Relaxed crystal structures

Sb2S3 (Pnma), relaxed in PBE:
{"group": "Pnma", "cell": {"a": 12.225, "b": 3.873, "c": 11.24}, "sites": [["Sb", "4c", 0.0351, 0.25, 0.1714], ["Sb", "4c", 0.3602, 0.25, 0.9666], ["S", "4c", 0.0447, 0.25, 0.6248], ["S", "4c", 0.1983, 0.25, 0.3125], ["S", "4c", 0.3761, 0.25, 0.5568]]}

PbSnS3 (Pnma), relaxed in PBE:
{"group": "Pnma", "cell": {"a": 9.116, "b": 3.862, "c": 14.335}, "sites": [["Pb", "4c", 0.5125, 0.25, 0.8305], ["Sn", "4c", 0.1653, 0.25, 0.0493], ["S", "4c", 0.2788, 0.25, 0.2095], ["S", "4c", 0.1644, 0.25, 0.4924], ["S", "4c", 0.0153, 0.25, 0.8958]]}

RbPbBr3 (Pnma), relaxed in PBE:
{"group": "Pnma", "cell": {"a": 9.876, "b": 4.607, "c": 16.725}, "sites": [["Rb", "4c", 0.411, 0.25, 0.82], ["Pb", "4c", 0.1749, 0.25, 0.057], ["Br", "4c", 0.3105, 0.25, 0.2114], ["Br", "4c", 0.1589, 0.25, 0.4861], ["Br", "4c", 0.0158, 0.25, 0.8888]]}

TlCdCl3 (Pnma), relaxed in PBE:
{"group": "Pnma", "cell": {"a": 9.293, "b": 4.045, "c": 15.058}, "sites": [["Tl", "4c", 0.4528, 0.25, 0.8202], ["Cd", "4c", 0.1691, 0.25, 0.0513], ["Cl", "4c", 0.2794, 0.25, 0.2073], ["Cl", "4c", 0.1703, 0.25, 0.4922], ["Cl", "4c", 0.0168, 0.25, 0.9007]]}

RbSrBr3 (Pnma), relaxed in PBE:
{"group": "Pnma", "cell": {"a": 9.507, "b": 4.626, "c": 17.505}, "sites": [["Rb", "4c", 0.387, 0.25, 0.7981], ["Sr", "4c", 0.2029, 0.25, 0.0428], ["Br", "4c", 0.3283, 0.25, 0.2006], ["Br", "4c", 0.1549, 0.25, 0.458], ["Br", "4c", -0.0057, 0.25, 0.9029]]}

CsBaCl3 (Pnma), relaxed in PBE:
{"group": "Pnma", "cell": {"a": 8.318, "b": 4.799, "c": 18.925}, "sites": [["Cs", "4c", 0.3481, 0.25, 0.8014], ["Ba", "4c", 0.2392, 0.25, 0.0433], ["Cl", "4c", 0.3372, 0.25, 0.1981], ["Cl", "4c", 0.1296, 0.25, 0.453], ["Cl", "4c", -0.0144, 0.25, 0.9154]]}

CsBaCl3 (Pnma), relaxed in PBE:
{"group": "Pnma", "cell": {"a": 12.256, "b": 4.846, "c": 12.248}, "sites": [["Ba", "4c", -0.0051, 0.25, 0.1887], ["Cs", "4c", 0.3049, 0.25, 0.9946], ["Cl", "4c", 0.0412, 0.25, 0.6555], ["Cl", "4c", 0.2351, 0.25, 0.2872], ["Cl", "4c", 0.4058, 0.25, 0.5557]]}

CsBaCl3 (Cmcm), relaxed in PBE:
{"group": "Cmcm", "cell": {"a": 4.619, "b": 15.301, "c": 11.235}, "sites": [["Cs", "4c", 0, 0.2543, 0.25], ["Ba", "4a", 0, 0, 0], ["Cl", "4c", 0, 0.923, 0.25], ["Cl", "8f", 0, 0.3712, 0.5558]]}

CsSrBrCl2 (Pnma), relaxed in PBE:
{"group": "Pnma", "cell": {"a": 9.19, "b": 4.56, "c": 17.682}, "sites": [["Cs", "4c", 0.3744, 0.25, 0.8019], ["Sr", "4c", 0.2143, 0.25, 0.0434], ["Cl", "4c", 0.3315, 0.25, 0.1917], ["Cl", "4c", 0.1542, 0.25, 0.4682], ["Br", "4c", -0.001, 0.25, 0.9032]]}

CsSrI3 (Cmcm), relaxed in PBE:
{"group": "Cmcm", "cell": {"a": 4.897, "b": 16.478, "c": 12.436}, "sites": [["Cs", "4c", 0, 0.2545, 0.25], ["Sr", "4a", 0, 0, 0], ["I", "4c", 0, 0.9366, 0.25], ["I", "8f", 0, 0.3679, 0.5495]]}
